Relaxed point defects in Mg2C3 (C2/m)

Each is one defect in a periodic cell, named by the atoms that it adds and removes. Nearby atoms may have rearranged, and its site needn't be the most stable one. Unless it was free, the lattice is the bulk crystal's, which may come from another functional.

Mg in place of one C atom (C47Mg33, charge -4), loosely relaxed in r2SCAN:
80
Lattice="-8.331 0 -4.8172 2.4316 0 -9.7239 1.2158 -9.3563 -4.862" pbc="T T T"
Mg -4.076 -9.219 -18.82
Mg 0.702 -9.348 -16.115
Mg -1.645 -7.025 -16.06
Mg -4.029 -4.597 -15.953
C -4.186 -6.956 -15.648
C 2.466 -9.35 -14.967
C -3.441 -6.976 -14.548
C 1.249 -6.976 -14.545
C -5.871 -4.659 -14.53
C -2.768 -6.994 -13.412
C -5.202 -4.682 -13.386
C -0.453 -4.65 -13.397
C -2.822 -2.374 -13.398
C 1.809 -6.944 -13.345
Mg -2.859 -9.312 -13.113
Mg -5.272 -6.996 -13.096
Mg -2.908 -4.701 -13.062
Mg -0.577 -6.986 -13.041
Mg -5.319 -2.482 -12.968
Mg -5.128 -9.236 -11.303
Mg -0.555 -9.342 -11.151
Mg -0.479 -4.666 -11.176
Mg -2.83 -2.323 -11.178
Mg 1.932 -2.287 -11.217
Mg 1.89 -7.027 -11.138
Mg -5.245 -4.808 -11.115
Mg -5.187 -0.069 -11.068
C -5.272 -7.033 -10.978
Mg -3.091 -6.966 -10.917
C -0.664 -6.983 -10.851
C -2.896 -4.585 -10.855
C 1.802 -4.644 -10.858
C -0.479 -2.367 -10.917
C -5.392 -2.45 -10.785
C -2.861 -0.066 -10.825
C 0.039 -6.989 -9.736
C -2.268 -4.613 -9.697
C -4.682 -2.446 -9.668
C 0.047 -2.394 -9.699
C -7.068 -0.033 -9.72
C -5.164 -7.582 -9.588
C -2.272 -0.056 -9.64
C -6.256 -0.052 -8.683
C -4.103 -7.032 -8.578
C 0.773 -7.004 -8.635
Mg 0.608 -9.337 -8.461
C -1.682 -4.703 -8.515
C -6.512 -4.594 -8.462
C -4.011 -2.412 -8.531
C 0.609 -2.431 -8.497
C -1.759 -0.017 -8.435
Mg -1.862 -7.012 -8.262
Mg -4.028 -9.255 -8.227
Mg -4.133 -4.785 -8.247
Mg 0.613 -4.725 -8.225
Mg -1.768 -2.386 -8.187
Mg -6.495 -2.33 -8.225
Mg 0.442 -0.012 -8.197
Mg -6.496 -6.732 -8.091
Mg 0.833 -7.036 -6.373
Mg -1.69 -4.721 -6.301
Mg -4.067 -2.373 -6.324
Mg 0.673 -2.369 -6.297
C -4.101 -0.067 -6.097
C -1.755 -6.987 -6.025
C -4.189 -4.665 -5.975
C 0.607 -4.716 -5.999
C -1.798 -2.4 -5.985
C -6.536 -2.312 -5.985
C 0.445 -0.016 -5.951
C -3.547 -0.091 -4.915
C -3.527 -4.672 -4.833
C 1.2 -4.676 -4.819
C -5.868 -2.406 -4.84
C -1.119 -2.383 -4.848
C -0.436 -2.346 -3.716
C -2.926 -0.053 -3.738
Mg -2.952 -2.339 -3.395
Mg -0.608 -4.651 -3.349
C -0.432 -0.009 -1.484

Mg in place of one C atom (C47Mg33, charge +1, atomic moments summing to 0.4 μB), loosely relaxed in r2SCAN:
80
Lattice="-8.331 0 -4.8172 2.4316 0 -9.7239 1.2158 -9.3563 -4.862" pbc="T T T"
Mg 0.54 -9.354 -16.068
Mg -1.653 -6.99 -16.007
Mg -4.021 -4.638 -15.969
Mg -4.006 -9.354 -15.937
C -1.711 -9.349 -15.705
C -4.134 -6.978 -15.675
C 2.44 -9.321 -15.19
C -1.116 -9.355 -14.523
C -3.467 -6.995 -14.531
C -5.871 -4.735 -14.518
C -3.518 -2.354 -14.532
Mg -5.379 -0.108 -13.976
C -2.822 -7.018 -13.377
C 1.915 -6.963 -13.388
C -5.223 -4.789 -13.358
C -0.497 -4.662 -13.372
C -2.908 -2.351 -13.355
Mg 1.635 -9.31 -13.13
Mg -5.317 -7.042 -13.1
Mg -0.572 -6.986 -13.073
Mg -2.925 -4.721 -13.054
Mg -5.305 -2.658 -12.941
Mg 1.897 -7.024 -11.167
Mg 1.925 -2.411 -11.192
Mg -2.866 -7.029 -11.141
Mg -5.258 -4.772 -11.078
Mg -0.487 -4.691 -11.14
Mg -2.882 -2.363 -11.134
C 1.713 -9.351 -10.868
C -0.594 -7.008 -10.853
C 1.813 -4.691 -10.851
C -5.376 -7.056 -10.823
C -2.975 -4.703 -10.823
C -5.355 -2.384 -10.804
C -0.579 -2.37 -10.826
C -4.727 -7.037 -9.665
C 0.06 -7.013 -9.704
C -7.098 -4.656 -9.665
C -2.312 -4.693 -9.677
C -4.682 -2.377 -9.664
C 0.104 -2.378 -9.696
C -7.071 -0.008 -9.74
C -6.299 -0.022 -8.668
C 0.718 -7.029 -8.555
C 0.821 -2.355 -8.573
C -4.075 -7.026 -8.514
C -1.653 -4.684 -8.531
C -6.443 -4.641 -8.507
C -4.027 -2.367 -8.519
C -1.76 -0.009 -8.48
Mg -4.019 -9.349 -8.189
Mg -1.759 -7.002 -8.23
Mg -4.141 -4.67 -8.217
Mg 0.621 -4.696 -8.243
Mg -6.534 -2.362 -8.25
Mg -1.774 -2.363 -8.24
Mg -4.101 -0.009 -8.244
Mg -6.568 -6.808 -8.121
Mg -6.325 -0.013 -6.499
Mg 0.689 -6.978 -6.332
Mg -1.69 -4.669 -6.304
Mg -4.069 -2.358 -6.299
Mg 0.7 -2.323 -6.335
Mg -1.747 -0.01 -6.308
C -1.779 -6.974 -5.996
C -4.159 -4.667 -5.995
C 0.605 -4.669 -6.009
C -1.78 -2.353 -6.014
C -6.569 -2.336 -5.981
C -4.142 -0.014 -6.028
C -1.148 -2.375 -4.852
C -3.534 -0.023 -4.861
C -1.161 -6.946 -4.828
C -3.542 -4.66 -4.823
C -0.509 -2.378 -3.691
C -2.915 -0.026 -3.685
Mg -0.6 -0.024 -3.606
Mg -0.627 -4.679 -3.372
Mg -2.984 -2.364 -3.353
C -0.27 -0.019 -1.466

Mg in place of one C atom (C47Mg33, charge +3, atomic moments summing to 0.4 μB), loosely relaxed in r2SCAN:
80
Lattice="-8.331 0 -4.8172 2.4316 0 -9.7239 1.2158 -9.3563 -4.862" pbc="T T T"
Mg -4.026 -4.721 -16.061
Mg 0.696 -9.329 -16.025
Mg -1.668 -7 -16
Mg -4.029 -9.343 -15.743
C -4.153 -7.03 -15.732
C -3.474 -7.054 -14.593
C 1.203 -6.968 -14.552
C -5.859 -4.784 -14.547
Mg -5.413 -0.782 -13.72
C -2.791 -7.087 -13.454
C -5.178 -4.921 -13.413
C 1.747 -6.95 -13.343
C -0.613 -4.543 -13.345
C -3.497 -1.946 -13.34
Mg -5.303 -7.11 -13.13
Mg -0.595 -7.003 -13.053
Mg -2.953 -4.862 -13.072
Mg 1.647 -9.199 -12.996
Mg -5.364 -3.004 -12.729
Mg -5.098 -9.341 -11.301
Mg -2.849 -7.078 -11.201
Mg 1.954 -2.487 -11.234
Mg -2.959 -2.282 -11.15
Mg 1.87 -6.995 -11.135
Mg -0.53 -4.679 -11.139
Mg -5.229 -4.906 -10.981
C -5.167 -7.081 -10.938
C 1.778 -4.698 -10.853
C -2.976 -4.623 -10.872
C 1.699 -9.327 -10.83
C -0.657 -7.016 -10.838
C -0.502 -2.267 -10.773
C -2.916 -0.005 -10.817
C -5.454 -2.372 -10.723
C 2.411 -9.354 -9.724
C -4.646 -7.087 -9.727
C 0.023 -7.047 -9.706
C -2.323 -4.642 -9.723
C 0.258 -2.188 -9.708
C -2.285 -0.004 -9.658
C -4.705 -2.374 -9.633
C 1.104 -2.112 -8.655
C 0.702 -7.072 -8.568
C -6.445 -4.739 -8.591
C -1.625 -4.653 -8.594
C -6.373 -0.03 -8.596
C -4.117 -7.083 -8.511
C -3.996 -2.371 -8.528
C -1.683 -0.028 -8.491
Mg -6.634 -7.02 -8.277
Mg -1.776 -7.008 -8.275
Mg 0.606 -4.749 -8.328
Mg -6.576 -2.374 -8.342
Mg -1.788 -2.347 -8.3
Mg -4.153 -4.691 -8.221
Mg -4.072 -0.047 -8.232
Mg -3.944 -9.261 -8.112
Mg 0.641 -6.836 -6.416
Mg -1.696 -4.657 -6.369
Mg 0.679 -2.285 -6.361
Mg -4.087 -2.375 -6.346
Mg -1.748 -0.029 -6.295
C 0.662 -9.283 -6.067
C 0.607 -4.652 -6.097
C -1.737 -2.371 -6.069
C -6.586 -2.314 -6.146
C -1.747 -7.029 -6.042
C -4.184 -4.653 -6.014
C -4.132 -0.084 -6.029
C 1.146 -8.527 -5.158
C 1.212 -4.698 -4.917
C -1.141 -2.388 -4.894
C -6.213 -2.173 -4.9
C -3.541 -0.105 -4.856
C -3.605 -4.576 -4.824
C -0.541 -2.387 -3.705
C -2.931 -0.093 -3.671
Mg -0.637 -0.041 -3.5
Mg -0.658 -4.694 -3.396
Mg -2.829 -2.325 -3.308

Mg in place of one C atom (C47Mg33, charge -1, atomic moments summing to 0.6 μB), loosely relaxed in r2SCAN:
80
Lattice="-8.331 0 -4.8172 2.4316 0 -9.7239 1.2158 -9.3563 -4.862" pbc="T T T"
Mg 0.86 -9.346 -16.149
Mg -1.638 -7.033 -16.004
Mg -4.058 -4.679 -16.039
Mg -3.948 -9.288 -15.712
C -1.656 -9.348 -15.646
C -4.228 -6.918 -15.607
C -3.518 -2.368 -14.57
C -1.022 -9.35 -14.483
C -5.895 -9.347 -14.516
C 1.243 -6.999 -14.539
C -3.492 -6.941 -14.517
C -5.896 -4.606 -14.542
C -2.808 -6.982 -13.383
C -0.495 -4.654 -13.411
C -5.271 -4.641 -13.374
C -2.903 -2.371 -13.389
C -0.481 -9.353 -13.287
C 1.808 -7.001 -13.333
Mg -2.882 -9.346 -13.066
Mg -5.309 -6.983 -13.132
Mg -2.956 -4.672 -13.081
Mg -0.586 -6.989 -13.05
C -5.275 -0.025 -12.9
Mg 1.721 -9.18 -12.765
Mg -5.207 -2.393 -12.847
Mg -5.423 -9.337 -11.308
Mg -2.925 -7.006 -11.177
Mg -0.507 -4.66 -11.179
Mg 1.841 -6.907 -11.064
Mg -5.293 -4.727 -11.122
Mg -2.821 -2.318 -11.126
C -5.316 -7.003 -10.901
C -0.7 -6.97 -10.852
C -2.984 -4.637 -10.85
C 1.802 -4.609 -10.892
C -0.567 -2.357 -10.904
C 1.535 -9.332 -10.663
C -5.434 -2.406 -10.729
C -4.735 -7.016 -9.712
C 0.009 -6.935 -9.732
C -7.108 -4.746 -9.692
C -2.336 -4.662 -9.697
C 0.06 -2.328 -9.742
C -4.685 -2.394 -9.645
Mg 2.061 -0.718 -9.605
C 0.77 -6.919 -8.659
C -6.242 -0.001 -8.67
Mg 0.497 -9.311 -8.551
C 0.706 -2.255 -8.573
C -4.12 -7.034 -8.536
C -6.46 -4.749 -8.538
C -1.681 -4.683 -8.546
C -4.009 -2.374 -8.517
Mg -1.826 -7.025 -8.272
Mg -6.51 -2.371 -8.306
Mg -4.181 -4.718 -8.23
Mg 0.615 -4.671 -8.24
Mg -1.774 -2.335 -8.217
Mg -6.615 -7.171 -8.116
Mg 0.698 -7.196 -6.419
Mg -1.708 -4.695 -6.33
Mg -4.134 -2.357 -6.33
Mg 0.662 -2.347 -6.265
Mg -1.872 -0.003 -6.256
C -4.285 -0.003 -6.057
C -1.767 -7.003 -6.004
C -4.188 -4.706 -6.012
C 0.58 -4.717 -6.032
C -6.56 -2.353 -6.021
C -1.906 -2.368 -6.042
C -1.191 -2.425 -4.934
C -3.692 -0.002 -4.89
C -3.556 -4.682 -4.85
C -0.414 -2.473 -3.88
C -2.999 -0.007 -3.759
Mg -0.611 -4.735 -3.431
Mg -3.06 -2.322 -3.448
Mg -5.528 -0.011 -3.282
Mg -0.527 -2.381 -1.784
C -0.592 -0.034 -1.668

Mg in place of one C atom (C47Mg33, charge -3, atomic moments summing to 0.5 μB), loosely relaxed in r2SCAN:
80
Lattice="-8.331 0 -4.8172 2.4316 0 -9.7239 1.2158 -9.3563 -4.862" pbc="T T T"
Mg -4.083 -9.201 -18.82
Mg 0.623 -9.33 -16.092
Mg -1.661 -7.023 -16.067
Mg -4.021 -4.606 -15.949
C -4.182 -6.96 -15.648
C 2.463 -9.311 -15.051
C -3.449 -6.98 -14.539
C 1.242 -6.962 -14.545
C -5.874 -4.661 -14.531
C -2.778 -7.002 -13.404
C -5.202 -4.687 -13.39
C -0.478 -4.644 -13.388
C -2.832 -2.363 -13.392
C 1.801 -6.939 -13.343
Mg -2.859 -9.325 -13.105
Mg 1.672 -9.338 -13.08
Mg -5.274 -7.01 -13.091
Mg -2.908 -4.705 -13.056
Mg -0.583 -6.982 -13.045
Mg -5.312 -2.49 -12.968
Mg -5.114 -9.252 -11.303
Mg -0.549 -9.35 -11.167
Mg -0.482 -4.669 -11.168
Mg -2.843 -2.328 -11.169
Mg 1.94 -2.326 -11.215
Mg 1.879 -7.017 -11.136
Mg -5.232 -4.812 -11.118
Mg -5.208 -0.058 -11.074
C -5.26 -7.044 -10.98
Mg -3.076 -6.97 -10.928
C -2.895 -4.589 -10.85
C 1.799 -4.647 -10.86
C -0.491 -2.345 -10.897
C -0.647 -6.99 -10.848
C -5.38 -2.444 -10.787
C -2.9 -0.059 -10.832
C 0.037 -6.995 -9.721
C -2.263 -4.606 -9.694
C -4.68 -2.437 -9.665
C 0.077 -2.387 -9.701
C -2.296 -0.051 -9.653
C -7.069 -0.038 -9.717
C -5.168 -7.551 -9.581
C -7.117 -4.679 -9.641
C -6.271 -0.062 -8.671
C -4.101 -7.039 -8.586
C 0.755 -7.011 -8.609
Mg 0.611 -9.348 -8.464
C -1.669 -4.687 -8.515
C -6.498 -4.608 -8.467
C -4.02 -2.405 -8.523
C 0.666 -2.416 -8.514
C -1.748 -0.025 -8.461
Mg -1.859 -7.005 -8.259
Mg -4.024 -9.256 -8.238
Mg -4.132 -4.787 -8.25
Mg 0.617 -4.722 -8.228
Mg -1.762 -2.384 -8.205
Mg -6.502 -2.349 -8.229
Mg -6.533 -6.748 -8.09
Mg 0.835 -7.019 -6.361
Mg -1.694 -4.715 -6.304
Mg -4.06 -2.379 -6.32
Mg 0.688 -2.368 -6.305
C -4.091 -0.074 -6.075
C -1.768 -6.986 -6.02
C -4.18 -4.661 -5.986
C 0.607 -4.713 -5.997
C -1.785 -2.39 -5.999
C -6.537 -2.327 -5.984
C 0.458 -0.017 -5.957
C -1.128 -2.388 -4.851
C -3.525 -0.091 -4.894
C -3.538 -4.662 -4.832
C -5.88 -2.394 -4.834
C -0.455 -2.364 -3.715
C -2.913 -0.062 -3.712
Mg -0.622 -4.661 -3.357
Mg -2.963 -2.347 -3.383
C -0.338 -0.023 -1.47

C in place of one Mg atom (C49Mg31, charge +2), loosely relaxed in r2SCAN:
80
Lattice="-8.331 0 -4.8172 2.4316 0 -9.7239 1.2158 -9.3563 -4.862" pbc="T T T"
C -4.522 -9.191 -18.866
C -3.805 -9.29 -17.717
C -3.359 -8.742 -16.438
Mg 0.827 -9.345 -15.987
Mg -4.073 -4.508 -16.032
C -2.111 -9.324 -15.868
C -3.925 -7.508 -15.867
C -1.392 -9.215 -14.704
C -3.424 -7.222 -14.602
C 1.247 -7.03 -14.568
C -1.171 -4.707 -14.572
C -5.861 -4.748 -14.543
C -3.537 -2.304 -14.542
C -0.631 -9.301 -13.644
C -2.974 -7.037 -13.426
C 1.827 -7.03 -13.385
C -5.233 -4.723 -13.378
C -0.541 -4.714 -13.41
C -2.857 -2.345 -13.405
Mg -0.561 -6.976 -13.1
Mg -2.98 -4.616 -13.088
Mg -5.408 -7.058 -13.048
Mg -5.346 -2.34 -12.97
Mg -5.353 -9.355 -11.169
Mg 1.886 -7.093 -11.192
Mg -0.509 -4.692 -11.155
Mg -2.953 -2.336 -11.158
Mg -2.894 -7.018 -11.121
Mg -5.274 -4.744 -11.149
Mg 1.894 -2.357 -11.139
C -2.963 -9.351 -10.875
C -5.398 -7.034 -10.854
C -0.608 -7.031 -10.892
C -2.955 -4.685 -10.879
C 1.835 -4.74 -10.891
C -5.41 -2.536 -10.804
C -0.585 -2.264 -10.845
C -4.719 -7.033 -9.71
C 0.045 -7.034 -9.74
C -2.323 -4.683 -9.716
C -4.754 -2.437 -9.684
C 0.058 -2.309 -9.682
C -4 -7.006 -8.606
C 0.68 -7.04 -8.571
C -1.669 -4.688 -8.562
C -6.515 -4.673 -8.494
C -4.094 -2.361 -8.517
C 0.699 -2.328 -8.526
C -6.582 -0.018 -8.51
Mg -1.731 -7.008 -8.278
Mg -6.599 -6.866 -8.289
Mg -4.194 -4.627 -8.266
Mg -1.837 -2.406 -8.269
Mg -6.597 -2.314 -8.251
Mg -4.376 -0.14 -8.296
Mg 0.605 -4.676 -8.247
Mg 0.547 -0.023 -8.213
Mg -3.983 -6.892 -6.425
Mg -1.786 -0.024 -6.39
Mg 0.659 -7.001 -6.331
Mg -1.7 -4.666 -6.329
Mg -4.111 -2.348 -6.301
Mg 0.682 -2.328 -6.299
C -1.769 -7.056 -6.037
C -4.267 -4.701 -6.001
C 0.543 -4.701 -6.001
C -1.828 -2.354 -6.029
C -6.626 -2.275 -5.971
C 0.43 -0.009 -5.982
C 0.712 -9.293 -5.46
C -1.206 -2.354 -4.857
C -3.503 -0.003 -4.866
C 1.194 -0.019 -4.909
C 1.179 -4.688 -4.847
C -0.59 -2.357 -3.677
C -2.901 -0.01 -3.68
Mg -0.617 -0.02 -3.647
Mg -5.212 -0.05 -3.466
Mg -0.641 -4.682 -3.376
Mg -3.007 -2.341 -3.352

C in place of one Mg atom (C49Mg31, charge -2), loosely relaxed in r2SCAN:
80
Lattice="-8.331 0 -4.8172 2.4316 0 -9.7239 1.2158 -9.3563 -4.862" pbc="T T T"
C -3.812 -9.157 -17.826
Mg 0.83 -9.348 -16.07
Mg -1.673 -7.066 -15.952
Mg -4.039 -4.609 -15.973
C -1.436 -9.336 -15.682
C -4.182 -6.787 -15.592
C -5.83 -9.349 -14.563
C -0.955 -9.342 -14.469
C 1.3 -7.007 -14.502
C -3.491 -6.906 -14.498
C -1.113 -4.676 -14.524
C -5.896 -4.643 -14.481
C -3.509 -2.338 -14.516
C -5.68 -0.448 -13.849
C -5.177 -9.35 -13.422
C -0.486 -4.659 -13.356
C -2.826 -6.991 -13.341
C 1.905 -6.993 -13.316
C -5.261 -4.672 -13.317
C -2.911 -2.328 -13.339
Mg -2.959 -9.337 -13.234
C -0.509 -9.346 -13.225
Mg -5.298 -7.038 -13.084
Mg 1.723 -9.326 -12.974
Mg -0.584 -7.019 -13.014
Mg -2.959 -4.69 -13.022
Mg -5.36 -2.422 -12.926
Mg 1.934 -2.338 -11.219
Mg -0.584 -9.343 -11.098
Mg -2.904 -7.034 -11.146
Mg 1.928 -7.041 -11.084
Mg -5.275 -4.735 -11.084
Mg -0.496 -4.66 -11.133
Mg -2.892 -2.271 -11.085
C -3.052 -9.348 -10.893
C -0.511 -2.356 -10.861
C 1.636 -9.341 -10.756
C -5.4 -7.06 -10.799
C -0.651 -6.966 -10.814
C -2.967 -4.666 -10.809
C 1.797 -4.631 -10.822
C -5.412 -2.496 -10.765
C 1.645 -0.128 -10.034
C 0.05 -6.958 -9.692
C -2.327 -4.681 -9.652
C -4.714 -2.405 -9.669
C 0.038 -2.379 -9.654
C -4.739 -7.035 -9.642
C -7.109 -4.706 -9.626
C 0.756 -6.957 -8.577
Mg 0.639 -9.35 -8.523
C -4.064 -7.006 -8.507
C -6.446 -4.691 -8.478
C -1.695 -4.71 -8.489
C -4.029 -2.347 -8.523
C 0.59 -2.407 -8.45
Mg -1.77 -7.03 -8.227
Mg -4.149 -4.663 -8.192
Mg 0.597 -4.67 -8.189
Mg -6.513 -2.309 -8.248
Mg -1.791 -2.323 -8.156
Mg -4.087 -9.335 -8.078
Mg -6.562 -6.967 -8.034
Mg -6.552 -0.021 -6.355
Mg 0.673 -7.033 -6.348
Mg -1.714 -4.682 -6.272
Mg -4.119 -2.308 -6.325
Mg 0.682 -2.296 -6.239
C -1.709 -7.003 -5.969
C -4.152 -4.682 -5.973
C 0.568 -4.702 -5.956
C -6.534 -2.329 -5.983
C -1.881 -2.361 -5.949
C -3.636 -0.001 -4.881
C -1.177 -2.392 -4.831
C -0.462 -2.404 -3.721
C -2.931 -0.01 -3.749
Mg -2.997 -2.324 -3.365
Mg -0.609 -4.691 -3.333
C -0.57 -0.006 -1.608

C in place of one Mg atom (C49Mg31, charge -4), loosely relaxed in r2SCAN:
80
Lattice="-8.331 0 -4.8172 2.4316 0 -9.7239 1.2158 -9.3563 -4.862" pbc="T T T"
C -4.382 -9.355 -18.743
Mg -4.165 -7.146 -17.699
C -3.971 -9.355 -17.481
Mg -4.065 -4.611 -15.986
Mg -1.658 -7.086 -15.935
C -1.409 -9.345 -15.67
C -4.246 -6.769 -15.537
C -0.909 -9.354 -14.464
C 1.316 -7.021 -14.474
C -3.487 -6.893 -14.492
C -1.122 -4.667 -14.522
C -5.894 -4.576 -14.482
C -3.536 -2.315 -14.522
C -2.771 -6.989 -13.369
C -5.252 -4.613 -13.325
C -0.511 -4.618 -13.348
C -2.952 -2.305 -13.329
C 1.829 -6.966 -13.245
Mg -5.299 -7.041 -13.127
Mg 1.858 -9.354 -12.963
Mg -0.542 -7.022 -13.005
Mg -2.967 -4.651 -13.031
Mg -5.379 -2.208 -12.831
Mg 1.926 -2.207 -11.269
Mg -0.306 0.001 -11.253
Mg -2.921 -7.044 -11.189
Mg 1.881 -7.044 -11.06
Mg -5.287 -4.742 -11.121
Mg -0.49 -4.639 -11.133
Mg -2.881 -2.261 -11.061
C -5.305 -7.034 -10.882
C -0.7 -6.958 -10.826
C -2.955 -4.645 -10.82
C 1.795 -4.574 -10.82
C -0.481 -2.326 -10.815
C -5.466 -2.573 -10.674
C -4.75 -7.044 -9.673
C 0.026 -6.92 -9.718
C -2.332 -4.691 -9.655
C -7.041 -0.007 -9.712
C -7.109 -4.786 -9.624
C -4.706 -2.462 -9.629
C 0.093 -2.33 -9.615
C 0.787 -6.901 -8.646
C -6.331 -0.01 -8.612
C -4.153 -7.056 -8.487
C -6.467 -4.76 -8.466
C -1.705 -4.744 -8.49
C -3.981 -2.374 -8.509
C 0.624 -2.385 -8.396
Mg -4.143 -0.002 -8.385
C -1.675 -0.007 -8.365
Mg -6.517 -2.326 -8.263
Mg -1.792 -7.071 -8.226
Mg -4.178 -4.705 -8.181
Mg 0.619 -4.66 -8.179
Mg -1.757 -2.339 -8.154
Mg -4.243 -9.351 -8.025
Mg 0.716 -7.163 -6.407
Mg -6.653 -0.003 -6.41
Mg -1.701 -4.719 -6.278
Mg -4.133 -2.323 -6.331
Mg 0.664 -2.316 -6.207
Mg -1.815 -0.003 -6.247
C -4.285 -0.002 -6.074
C -1.677 -7.019 -5.955
C 0.587 -4.774 -5.965
C -4.158 -4.714 -5.974
C -1.906 -2.397 -5.975
C -6.516 -2.324 -6.01
C 0.383 0 -5.868
C 0.638 -9.344 -5.203
C -1.189 -2.445 -4.862
C -3.685 -0.007 -4.911
C -0.433 -2.474 -3.787
C -2.967 -0.013 -3.786
Mg -0.608 -0.001 -3.72
Mg -3.015 -2.295 -3.361
Mg -0.604 -4.7 -3.311
C -0.561 -0.009 -1.744

C in place of one Mg atom (C49Mg31, charge -6), loosely relaxed in r2SCAN:
80
Lattice="-8.331 0 -4.8172 2.4316 0 -9.7239 1.2158 -9.3563 -4.862" pbc="T T T"
C -4.039 -9.333 -18.456
Mg -4.335 -7.162 -17.879
Mg -1.931 -9.289 -17.733
Mg -4.101 -4.701 -16.023
C -4.241 -6.905 -15.679
C -1.079 -8.934 -15.644
C 0.791 -7.493 -14.599
C -3.548 -6.956 -14.572
C -3.554 -2.392 -14.551
C -1.149 -4.695 -14.538
C -0.271 -8.587 -14.426
C 1.715 -7.138 -13.447
C -2.941 -6.978 -13.382
C -5.277 -4.654 -13.407
C -0.561 -4.681 -13.351
C -2.896 -2.373 -13.403
C -0.551 -9.299 -13.16
Mg -5.322 -7.077 -13.113
Mg -2.994 -4.694 -13.085
Mg 1.669 -9.333 -12.979
Mg -0.676 -7.04 -12.902
Mg -5.357 -2.099 -12.932
Mg -2.997 -7.114 -11.188
Mg 1.824 -7.141 -11.165
Mg -5.326 -4.715 -11.201
Mg 1.877 -2.372 -11.23
Mg -0.547 -4.647 -11.14
Mg -2.994 -2.366 -11.149
C -5.404 -6.991 -10.883
C -3.034 -4.657 -10.865
C 1.728 -4.682 -10.876
C -0.591 -2.326 -10.895
C -5.464 -2.543 -10.784
C -0.794 -6.931 -10.708
C -3.421 -0.341 -10.742
C -4.801 -6.966 -9.709
C 0.031 -6.951 -9.675
C 2.404 -4.665 -9.736
C -2.373 -4.615 -9.721
C -4.821 -2.509 -9.653
C 0.056 -2.284 -9.738
C -7.042 -0.067 -9.641
C -4.136 -6.976 -8.566
C 0.805 -6.97 -8.607
C -1.658 -4.597 -8.61
C 0.688 -2.272 -8.572
Mg -4.025 -0.094 -8.637
C -6.58 -4.762 -8.494
C -4.196 -2.492 -8.471
C -6.429 -0.06 -8.48
Mg -1.811 -6.995 -8.321
Mg 0.62 -4.631 -8.278
Mg -4.257 -4.698 -8.222
Mg -6.578 -2.383 -8.217
Mg -1.89 -2.158 -8.25
Mg -1.521 -9.246 -6.534
Mg -1.664 -4.688 -6.393
Mg -3.862 -6.859 -6.348
Mg 0.542 -6.944 -6.274
Mg -4.174 -2.329 -6.322
Mg 0.643 -2.296 -6.305
Mg -6.491 -0.036 -6.299
C -1.617 -6.849 -6.195
Mg -1.793 -0.004 -6.212
C 0.639 -4.594 -6.068
C -4.212 -4.68 -5.977
C -6.608 -2.405 -5.998
C -1.886 -2.41 -5.991
C 0.467 -0.059 -5.86
C -4.335 -0.036 -5.946
C 1.197 -4.663 -4.873
C -1.208 -2.442 -4.854
C -3.62 -0.045 -4.842
C -2.758 -0.061 -3.837
C -0.527 -2.457 -3.723
Mg -0.523 -0.002 -3.543
Mg -0.67 -4.89 -3.418
Mg -3.043 -2.34 -3.388
C -0.591 -0.033 -1.368
C -0.016 -0.005 -0.182

C in place of one Mg atom (C49Mg31, charge +1, atomic moments summing to 0.5 μB), loosely relaxed in r2SCAN:
80
Lattice="-8.331 0 -4.8172 2.4316 0 -9.7239 1.2158 -9.3563 -4.862" pbc="T T T"
C -4.506 -9.197 -18.918
C -3.837 -9.285 -17.75
C -3.368 -8.735 -16.466
Mg -1.587 -6.918 -16.128
Mg -4.069 -4.521 -16.031
C -2.12 -9.342 -15.877
Mg 0.815 -9.343 -15.947
C -3.935 -7.474 -15.872
C -1.405 -9.246 -14.727
C -3.447 -7.221 -14.613
C 1.257 -7.016 -14.567
C -1.161 -4.7 -14.564
C -5.857 -4.747 -14.54
C -3.537 -2.299 -14.537
C -0.631 -9.32 -13.649
C -2.97 -7.034 -13.428
C 1.858 -7.013 -13.395
C -5.231 -4.72 -13.376
C -0.521 -4.7 -13.408
C -2.859 -2.332 -13.398
Mg -5.378 -7.073 -13.053
Mg -0.572 -6.985 -13.118
Mg -2.972 -4.628 -13.092
Mg -5.351 -2.326 -12.969
Mg -5.375 -9.34 -11.168
Mg 1.896 -7.111 -11.201
Mg -0.504 -4.694 -11.159
Mg -2.956 -2.343 -11.157
Mg -2.903 -7.026 -11.14
Mg -5.271 -4.74 -11.148
Mg 1.894 -2.331 -11.124
C -5.384 -7.019 -10.854
C -0.617 -7.029 -10.894
C -2.955 -4.694 -10.878
C 1.841 -4.746 -10.889
C -5.409 -2.536 -10.807
C -0.608 -2.288 -10.845
C -4.712 -7.028 -9.707
C 0.038 -7.03 -9.743
C -2.326 -4.689 -9.714
C -4.759 -2.439 -9.682
C 0.047 -2.324 -9.689
C -4.005 -7.006 -8.592
C 0.678 -7.031 -8.577
C -1.676 -4.688 -8.557
C -6.506 -4.676 -8.493
C -4.107 -2.369 -8.511
C 0.698 -2.333 -8.537
C -6.587 -0.026 -8.512
Mg -1.742 -7.011 -8.265
Mg -6.576 -6.882 -8.295
Mg -4.187 -4.632 -8.256
Mg -1.846 -2.379 -8.268
Mg -4.369 -0.128 -8.306
Mg 0.605 -4.68 -8.241
Mg -6.595 -2.315 -8.244
Mg 0.565 -0.012 -8.243
Mg -1.77 -0.02 -6.393
Mg 0.675 -7.03 -6.324
Mg -1.702 -4.666 -6.323
Mg -4.114 -2.346 -6.298
Mg 0.682 -2.32 -6.3
C -1.778 -7.041 -6.027
C -4.261 -4.696 -5.991
C 0.55 -4.701 -5.998
C -1.826 -2.353 -6.018
C -6.621 -2.276 -5.967
C -4.176 0 -5.992
C 0.438 -0.014 -5.996
C 0.695 -9.302 -5.524
C 1.182 -0.026 -4.91
C 1.188 -4.688 -4.844
C -1.203 -2.349 -4.847
C -3.496 -0.006 -4.847
C -0.589 -2.35 -3.667
C -2.897 -0.009 -3.658
Mg -0.604 -0.009 -3.577
Mg -5.221 -0.02 -3.464
Mg -0.636 -4.68 -3.373
Mg -3.007 -2.341 -3.348
